Relaxed crystal structures

Cs5Nb2S4Cl9 (Immm), relaxed in r2SCAN+rVV10:
{"group": "Immm", "cell": {"a": 7.168, "b": 10.33, "c": 16.256}, "sites": [["Cs", "2a", 0, 0, 0], ["Cs", "8l", 0, 0.2799, 0.337], ["Nb", "4j", 0.5, 0, 0.4106], ["S", "8n", 0.2475, 0.4029, 0], ["Cl", "2b", 0, 0.5, 0.5], ["Cl", "8l", 0, 0.2539, 0.1296], ["Cl", "8m", 0.2595, 0, 0.2963]]}

Cs2Nb3Tc3Se6 (P-6), relaxed in r2SCAN+rVV10:
{"group": "P-6", "cell": {"a": 9.574, "c": 4.521}, "sites": [["Cs", "1c", "1/3", "2/3", 0], ["Cs", "1f", "2/3", "1/3", 0.5], ["Nb", "3j", 0.025, 0.1762, 0], ["Tc", "3k", 0.1698, 0.145, 0.5], ["Se", "3j", 0.3473, 0.2961, 0], ["Se", "3k", 0.05, 0.3325, 0.5]]}

Cs2Nb3Re3Se6 (P-6), relaxed in r2SCAN+rVV10:
{"group": "P-6", "cell": {"a": 9.593, "c": 4.52}, "sites": [["Cs", "1c", "1/3", "2/3", 0], ["Cs", "1f", "2/3", "1/3", 0.5], ["Nb", "3j", 0.0252, 0.1764, 0], ["Re", "3k", 0.1684, 0.1439, 0.5], ["Se", "3j", 0.3491, 0.2975, 0], ["Se", "3k", 0.0504, 0.335, 0.5]]}

Cs2Nb3Tc3S6 (P-6), relaxed in r2SCAN+rVV10:
{"group": "P-6", "cell": {"a": 9.268, "c": 4.455}, "sites": [["Cs", "1c", "1/3", "2/3", 0], ["Cs", "1f", "2/3", "1/3", 0.5], ["Nb", "3j", 0.0257, 0.1826, 0], ["Tc", "3k", 0.1745, 0.1491, 0.5], ["S", "3j", 0.3417, 0.291, 0], ["S", "3k", 0.049, 0.3247, 0.5]]}

CsNbMo2S3 (P21/m), relaxed in r2SCAN+rVV10:
{"group": "P2_1/m", "cell": {"a": 9.373, "b": 4.42, "c": 9.193, "beta": 118.87}, "sites": [["Cs", "2e", 0.3459, 0.25, 0.6756], ["Nb", "2e", 0.0245, 0.25, 0.1908], ["Mo", "2e", 0.825, 0.25, 0.851], ["Mo", "2e", 0.1517, 0.25, 0.9766], ["S", "2e", 0.3313, 0.25, 0.2841], ["S", "2e", 0.7142, 0.25, 0.0515], ["S", "2e", 0.9545, 0.25, 0.6671]]}

CsNbMoTcS3 (P21/m), relaxed in r2SCAN+rVV10:
{"group": "P2_1/m", "cell": {"a": 9.245, "b": 4.44, "c": 9.156, "beta": 118.66}, "sites": [["Cs", "2e", 0.3399, 0.25, 0.6693], ["Nb", "2e", 0.0255, 0.25, 0.1791], ["Tc", "2e", 0.8244, 0.25, 0.851], ["Mo", "2e", 0.1545, 0.25, 0.9767], ["S", "2e", 0.335, 0.25, 0.281], ["S", "2e", 0.7139, 0.25, 0.0467], ["S", "2e", 0.9524, 0.25, 0.6696]]}

Cs2Nb3Tc3S6 (Pm), relaxed in r2SCAN+rVV10:
{"group": "Pm", "cell": {"a": 9.239, "b": 4.449, "c": 9.183, "beta": 118.6}, "sites": [["Cs", "1a", 0.34, 0, 0.669], ["Cs", "1b", 0.6592, 0.5, 0.3335], ["Nb", "1a", 0.0225, 0, 0.1814], ["Tc", "1a", 0.825, 0, 0.8559], ["Nb", "1a", 0.1625, 0, 0.9782], ["Nb", "1b", 0.971, 0.5, 0.8232], ["Tc", "1b", 0.1759, 0.5, 0.1526], ["Tc", "1b", 0.847, 0.5, 0.0252], ["S", "1a", 0.3369, 0, 0.2919], ["S", "1a", 0.7114, 0, 0.0469], ["S", "1a", 0.9472, 0, 0.6676], ["S", "1b", 0.6666, 0.5, 0.731], ["S", "1b", 0.2846, 0.5, 0.9532], ["S", "1b", 0.0416, 0.5, 0.3252]]}

CsRuNb2S3 (Pm), relaxed in r2SCAN+rVV10:
{"group": "Pm", "cell": {"a": 9.285, "b": 4.491, "c": 9.226, "beta": 119.39}, "sites": [["Cs", "1a", 0.337, 0, 0.668], ["Cs", "1b", 0.6597, 0.5, 0.3276], ["Nb", "1a", 0.0238, 0, 0.1781], ["Nb", "1a", 0.8141, 0, 0.8381], ["Nb", "1a", 0.1586, 0, 0.97], ["Nb", "1b", 0.974, 0.5, 0.8158], ["Ru", "1b", 0.1754, 0.5, 0.1496], ["Ru", "1b", 0.8482, 0.5, 0.0263], ["S", "1a", 0.3352, 0, 0.2882], ["S", "1a", 0.7129, 0, 0.0544], ["S", "1a", 0.9498, 0, 0.6522], ["S", "1b", 0.6693, 0.5, 0.7277], ["S", "1b", 0.2843, 0.5, 0.9573], ["S", "1b", 0.0455, 0.5, 0.3145]]}

Cs2Nb3Tc3S6 (Pm), relaxed in r2SCAN:
{"group": "Pm", "cell": {"a": 9.409, "b": 4.462, "c": 9.342, "beta": 118.58}, "sites": [["Cs", "1a", 0.34, 0, 0.669], ["Cs", "1b", 0.6554, 0.5, 0.3317], ["Nb", "1a", 0.0203, 0, 0.1776], ["Tc", "1a", 0.8256, 0, 0.8578], ["Nb", "1a", 0.157, 0, 0.977], ["Nb", "1b", 0.9686, 0.5, 0.8249], ["Tc", "1b", 0.1705, 0.5, 0.1487], ["Tc", "1b", 0.8476, 0.5, 0.0242], ["S", "1a", 0.329, 0, 0.2864], ["S", "1a", 0.7144, 0, 0.0458], ["S", "1a", 0.9453, 0, 0.6719], ["S", "1b", 0.6697, 0.5, 0.7348], ["S", "1b", 0.2769, 0.5, 0.9522], ["S", "1b", 0.0388, 0.5, 0.3189]]}
